Relaxed structures from a DFT study of an adlayer of AlF on Rh(211)

They can include metastable forms and reference structures, such as a clean host or a free molecule. Learned potentials proposed many of the starting structures, and made any amorphous part.

A slab (Al14F14Rh72), relaxed in rev-vdW-DF2 with the first 36 atoms held:
100
Lattice="10.4379 0 0 -2.0876 10.227 0 0 0 25" pbc="T T F"
Rh 9.394 0.852 6
Rh 7.307 2.557 6
Rh 5.219 4.261 6
Rh 3.131 5.966 6
Rh 1.044 7.67 6
Rh -1.044 9.375 6
Rh 3.479 0 6.778
Rh 1.392 1.704 6.778
Rh -0.696 3.409 6.778
Rh 7.654 5.114 6.778
Rh 5.567 6.818 6.778
Rh 3.479 8.523 6.778
Rh 5.915 0.852 7.556
Rh 3.827 2.557 7.556
Rh 1.74 4.261 7.556
Rh -0.348 5.966 7.556
Rh 8.002 7.67 7.556
Rh 5.915 9.375 7.556
Rh 0 0 8.334
Rh 8.35 1.704 8.334
Rh 6.263 3.409 8.334
Rh 4.175 5.114 8.334
Rh 2.088 6.818 8.334
Rh 0 8.523 8.334
Rh 2.436 0.852 9.112
Rh 0.348 2.557 9.112
Rh 8.698 4.261 9.112
Rh 6.611 5.966 9.112
Rh 4.523 7.67 9.112
Rh 2.436 9.375 9.112
Rh 6.959 0 9.89
Rh 4.871 1.704 9.89
Rh 2.783 3.409 9.89
Rh 0.696 5.114 9.89
Rh -1.392 6.818 9.89
Rh 6.959 8.523 9.89
Rh 9.387 0.844 10.605
Rh 7.303 2.544 10.62
Rh 5.216 4.251 10.599
Rh 3.127 5.963 10.608
Rh 1.042 7.667 10.602
Rh -1.045 9.373 10.615
Rh 1.371 1.707 11.439
Rh 7.637 5.123 11.439
Rh 5.57 6.811 11.443
Rh 3.474 8.519 11.445
Rh -0.69 3.385 11.451
Rh 1.394 10.22 11.451
Rh 3.832 2.542 12.216
Rh 1.735 4.246 12.211
Rh -0.357 5.963 12.178
Rh 7.993 7.676 12.217
Rh 5.897 9.382 12.219
Rh 5.897 0.832 12.285
Rh 6.262 3.411 12.935
Rh 4.198 5.121 12.934
Rh 10.434 0.014 12.96
Rh 8.356 1.684 12.966
Rh 2.079 6.828 12.962
Rh 0.004 8.518 12.956
Rh 8.667 4.239 13.74
Rh 2.423 0.831 13.75
Rh 4.508 7.686 13.775
Rh 6.581 5.96 13.939
Rh 2.387 9.314 13.95
Rh 0.277 2.445 14.061
Rh 0.634 5.056 14.53
Rh 2.803 3.373 14.564
Rh 9.037 6.8 14.568
Rh 6.927 8.572 14.573
Rh 4.879 1.785 14.87
Rh 4.831 10.208 14.939
Al 7.277 2.489 15.026
Al 5.258 4.306 15.045
Al 2.963 5.71 14.961
Al 0.881 7.43 15.109
Al -1.16 9.233 15.054
Al 9.337 0.771 15.182
Al 3.399 0.104 15.905
Al 3.558 8.216 16.021
Al 9.019 4.67 16.164
Al 1.085 3.331 16.263
Al 7.34 6.959 16.303
F 3.521 6.396 16.512
F 7.847 3.231 16.619
F -0.284 9.794 16.642
F 1.678 7.883 16.686
Al 3.896 2.97 16.825
F 4.995 4.423 16.919
Al 5.802 0.963 17.023
Al 5.949 9.468 17.027
F 9.433 0.474 17.069
F -0.235 3.888 17.395
F 8.013 5.659 17.394
F 2.26 10.139 17.505
F 4.473 8.382 17.57
F 2.309 3.024 17.718
F 6.944 8.083 17.746
F 4.978 2.222 18.116
F 7.105 0.475 18.17

A slab (Al18F18Rh72), relaxed in rev-vdW-DF2 with the first 36 atoms held:
108
Lattice="10.4379 0 0 -2.0876 10.227 0 0 0 25" pbc="T T F"
Rh 9.394 0.852 6
Rh 7.307 2.557 6
Rh 5.219 4.261 6
Rh 3.131 5.966 6
Rh 1.044 7.67 6
Rh -1.044 9.375 6
Rh 3.479 0 6.778
Rh 1.392 1.704 6.778
Rh -0.696 3.409 6.778
Rh 7.654 5.114 6.778
Rh 5.567 6.818 6.778
Rh 3.479 8.523 6.778
Rh 5.915 0.852 7.556
Rh 3.827 2.557 7.556
Rh 1.74 4.261 7.556
Rh -0.348 5.966 7.556
Rh 8.002 7.67 7.556
Rh 5.915 9.375 7.556
Rh 0 0 8.334
Rh 8.35 1.704 8.334
Rh 6.263 3.409 8.334
Rh 4.175 5.114 8.334
Rh 2.088 6.818 8.334
Rh 0 8.523 8.334
Rh 2.436 0.852 9.112
Rh 0.348 2.557 9.112
Rh 8.698 4.261 9.112
Rh 6.611 5.966 9.112
Rh 4.523 7.67 9.112
Rh 2.436 9.375 9.112
Rh 6.959 0 9.89
Rh 4.871 1.704 9.89
Rh 2.783 3.409 9.89
Rh 0.696 5.114 9.89
Rh -1.392 6.818 9.89
Rh 6.959 8.523 9.89
Rh 9.388 0.845 10.603
Rh 7.298 2.547 10.599
Rh 5.212 4.252 10.605
Rh 3.124 5.955 10.599
Rh 1.038 7.663 10.603
Rh -1.052 9.365 10.598
Rh 3.478 0 11.37
Rh 1.392 1.703 11.37
Rh -0.696 3.41 11.369
Rh 7.655 5.114 11.371
Rh 5.566 6.819 11.371
Rh 3.48 8.523 11.369
Rh 5.901 0.836 12.35
Rh 3.817 2.544 12.347
Rh 1.727 4.244 12.349
Rh 7.987 7.652 12.343
Rh -0.356 5.951 12.355
Rh 5.902 9.364 12.355
Rh 0.017 0.006 12.861
Rh 8.356 1.731 12.855
Rh 6.282 3.422 12.864
Rh 4.184 5.135 12.864
Rh 2.112 6.829 12.856
Rh 0.002 8.54 12.861
Rh 3.663 0.243 13.977
Rh 1.594 1.933 13.977
Rh -0.521 3.655 13.978
Rh 7.856 5.351 13.972
Rh 5.76 7.062 13.972
Rh 3.685 8.743 13.978
Al 9.756 1.293 14.882
Al 5.58 4.704 14.907
Al 1.403 8.113 14.882
Rh 7.363 0.504 15.038
Al 7.679 3.018 14.98
Rh 1.109 5.61 15.038
Al 3.509 6.423 14.98
Al -0.685 9.814 14.965
Rh 5.283 2.213 15.088
Rh 3.2 3.914 15.088
Rh -1.004 7.311 15.063
Rh 7.364 9 15.064
Al 0.911 3.246 15.904
Al 2.999 10.063 15.904
Al 2.992 1.533 16.022
Al 9.297 4.985 16.043
Al 7.128 6.599 15.99
Al 5.113 8.401 16.043
F 1.903 0.2 16.744
F 6.02 5.242 16.744
F 10.011 1.614 16.798
F 8.2 3.649 16.754
F 4.024 7.06 16.754
F 1.666 8.427 16.797
Al 0.449 6.94 17.15
Al 8.798 0.123 17.15
Al 6.521 1.596 17.184
Al 4.524 3.409 17.169
Al 2.348 5.003 17.185
Al 8.611 8.415 17.2
F 5.393 0.205 17.696
F 1.21 3.619 17.697
F -0.697 5.522 17.738
F 5.551 8.944 17.738
F 3.407 2.041 17.758
F 7.511 7.068 17.758
F 7.889 1.224 18.289
F 5.851 2.879 18.283
F 3.739 4.603 18.284
F 1.71 6.27 18.289
F -0.44 8.04 18.292
F 7.966 9.699 18.292

A slab (Al18F18Rh72), relaxed in rev-vdW-DF2 with the first 36 atoms held:
108
Lattice="10.4379 0 0 -2.0876 10.227 0 0 0 25" pbc="T T F"
Rh 9.394 0.852 6
Rh 7.307 2.557 6
Rh 5.219 4.261 6
Rh 3.131 5.966 6
Rh 1.044 7.67 6
Rh -1.044 9.375 6
Rh 3.479 0 6.778
Rh 1.392 1.704 6.778
Rh -0.696 3.409 6.778
Rh 7.654 5.114 6.778
Rh 5.567 6.818 6.778
Rh 3.479 8.523 6.778
Rh 5.915 0.852 7.556
Rh 3.827 2.557 7.556
Rh 1.74 4.261 7.556
Rh -0.348 5.966 7.556
Rh 8.002 7.67 7.556
Rh 5.915 9.375 7.556
Rh 0 0 8.334
Rh 8.35 1.704 8.334
Rh 6.263 3.409 8.334
Rh 4.175 5.114 8.334
Rh 2.088 6.818 8.334
Rh 0 8.523 8.334
Rh 2.436 0.852 9.112
Rh 0.348 2.557 9.112
Rh 8.698 4.261 9.112
Rh 6.611 5.966 9.112
Rh 4.523 7.67 9.112
Rh 2.436 9.375 9.112
Rh 6.959 0 9.89
Rh 4.871 1.704 9.89
Rh 2.783 3.409 9.89
Rh 0.696 5.114 9.89
Rh -1.392 6.818 9.89
Rh 6.959 8.523 9.89
Rh 9.388 0.845 10.599
Rh 7.298 2.548 10.6
Rh 5.212 4.251 10.601
Rh 3.125 5.958 10.6
Rh 1.036 7.661 10.601
Rh -1.051 9.365 10.6
Rh 1.392 1.706 11.371
Rh -0.694 3.41 11.371
Rh 7.653 5.112 11.373
Rh 5.568 6.82 11.371
Rh 3.481 8.523 11.371
Rh 1.391 10.225 11.373
Rh 5.903 0.832 12.346
Rh 3.81 2.541 12.345
Rh -0.36 5.946 12.345
Rh 7.985 7.655 12.345
Rh 1.728 4.247 12.368
Rh 5.903 9.36 12.369
Rh 0.02 0.018 12.85
Rh 8.364 1.727 12.85
Rh 6.269 3.416 12.871
Rh 4.195 5.131 12.851
Rh 2.101 6.841 12.851
Rh 0.006 8.53 12.871
Rh 3.675 0.241 13.973
Rh 1.581 1.927 13.988
Rh -0.516 3.638 13.988
Rh 7.851 5.354 13.973
Rh 5.756 7.04 13.989
Rh 3.659 8.752 13.989
Al 9.766 1.308 14.914
Al 7.655 2.997 14.94
Al 5.58 4.69 14.94
Al 3.504 6.421 14.916
Al 1.392 8.11 14.94
Al -0.682 9.804 14.94
Rh 7.345 0.517 15.012
Rh 3.212 3.891 15.016
Rh 1.082 5.629 15.013
Rh 7.388 9.005 15.014
Rh 5.264 2.186 15.123
Rh -0.998 7.3 15.123
Al 0.99 3.344 15.913
Al 5.167 8.459 15.911
Al 2.954 1.501 16.009
Al 9.23 4.9 16.008
Al 7.129 6.614 16.009
Al 2.966 10.012 16.008
F 1.863 0.16 16.743
F 8.134 3.562 16.742
F 6.04 5.271 16.743
F 1.869 8.675 16.743
F 9.966 1.554 16.812
F 3.702 6.665 16.814
Al 8.777 0.096 17.131
Al 2.514 5.209 17.133
Al 6.547 1.628 17.189
Al 4.462 3.332 17.19
Al 0.285 6.743 17.19
Al 8.637 8.445 17.19
F 1.294 3.717 17.654
F 5.47 8.83 17.651
F 5.453 0.266 17.757
F 3.347 1.987 17.757
F -0.81 5.382 17.757
F 7.522 7.101 17.757
F 7.886 1.169 18.298
F 5.835 2.884 18.29
F 3.743 4.55 18.3
F 1.622 6.282 18.299
F -0.429 7.998 18.29
F 7.918 9.665 18.299

A slab (Al18F18Rh72), relaxed in rev-vdW-DF2 with the first 36 atoms held:
108
Lattice="10.4379 0 0 -2.0876 10.227 0 0 0 25" pbc="T T F"
Rh 9.394 0.852 6
Rh 7.307 2.557 6
Rh 5.219 4.261 6
Rh 3.131 5.966 6
Rh 1.044 7.67 6
Rh -1.044 9.375 6
Rh 3.479 0 6.778
Rh 1.392 1.704 6.778
Rh -0.696 3.409 6.778
Rh 7.654 5.114 6.778
Rh 5.567 6.818 6.778
Rh 3.479 8.523 6.778
Rh 5.915 0.852 7.556
Rh 3.827 2.557 7.556
Rh 1.74 4.261 7.556
Rh -0.348 5.966 7.556
Rh 8.002 7.67 7.556
Rh 5.915 9.375 7.556
Rh 0 0 8.334
Rh 8.35 1.704 8.334
Rh 6.263 3.409 8.334
Rh 4.175 5.114 8.334
Rh 2.088 6.818 8.334
Rh 0 8.523 8.334
Rh 2.436 0.852 9.112
Rh 0.348 2.557 9.112
Rh 8.698 4.261 9.112
Rh 6.611 5.966 9.112
Rh 4.523 7.67 9.112
Rh 2.436 9.375 9.112
Rh 6.959 0 9.89
Rh 4.871 1.704 9.89
Rh 2.783 3.409 9.89
Rh 0.696 5.114 9.89
Rh -1.392 6.818 9.89
Rh 6.959 8.523 9.89
Rh 9.388 0.844 10.598
Rh 7.3 2.55 10.598
Rh 5.211 4.251 10.601
Rh 3.126 5.957 10.598
Rh 1.037 7.663 10.598
Rh -1.052 9.365 10.6
Rh 3.48 0 11.375
Rh 1.391 1.705 11.375
Rh -0.693 3.412 11.373
Rh 7.655 5.114 11.375
Rh 5.567 6.819 11.375
Rh 3.482 8.526 11.373
Rh 3.809 2.534 12.349
Rh 7.984 7.648 12.349
Rh 5.902 0.83 12.368
Rh 1.72 4.244 12.368
Rh -0.361 5.943 12.368
Rh 5.895 9.357 12.368
Rh 8.373 1.732 12.835
Rh 2.11 6.845 12.835
Rh 0.013 0.011 12.857
Rh 6.272 3.424 12.857
Rh 4.188 5.125 12.857
Rh 0.009 8.537 12.857
Rh 3.655 0.223 13.994
Rh 1.575 1.921 13.994
Rh -0.532 3.609 14.017
Rh 7.83 5.336 13.994
Rh 5.75 7.035 13.994
Rh 3.643 8.723 14.017
Rh 7.365 0.498 14.932
Al 9.763 1.291 14.937
Al 7.663 3.006 14.937
Al 5.566 4.686 14.949
Rh 1.103 5.612 14.932
Al 3.5 6.404 14.937
Al 1.4 8.119 14.937
Al -0.697 9.8 14.948
Rh 5.251 2.21 15.052
Rh 3.203 3.882 15.052
Rh -1.011 7.324 15.052
Rh 7.378 8.996 15.052
Al 0.97 3.328 15.915
Al 9.33 5.026 15.915
Al 5.146 8.442 15.915
Al 3.067 10.139 15.915
Al 2.938 1.467 16.013
Al 7.114 6.582 16.013
F 1.847 0.131 16.748
F 6.023 5.246 16.748
F 9.935 1.516 16.834
F 7.846 3.22 16.835
F 3.674 6.628 16.835
F 1.586 8.333 16.834
Al 8.753 0.05 17.15
Al 0.386 6.882 17.15
Al 6.649 1.768 17.15
Al 4.427 3.292 17.2
Al 2.49 5.164 17.15
Al 8.603 8.406 17.2
F 5.444 0.265 17.648
F 1.258 3.683 17.648
F -0.819 5.379 17.649
F 5.434 8.796 17.649
F 3.323 1.94 17.75
F 7.499 7.054 17.75
F 7.842 1.082 18.314
F 5.759 2.833 18.319
F 3.711 4.505 18.319
F 1.579 6.195 18.314
F -0.503 7.947 18.319
F 7.887 9.619 18.319
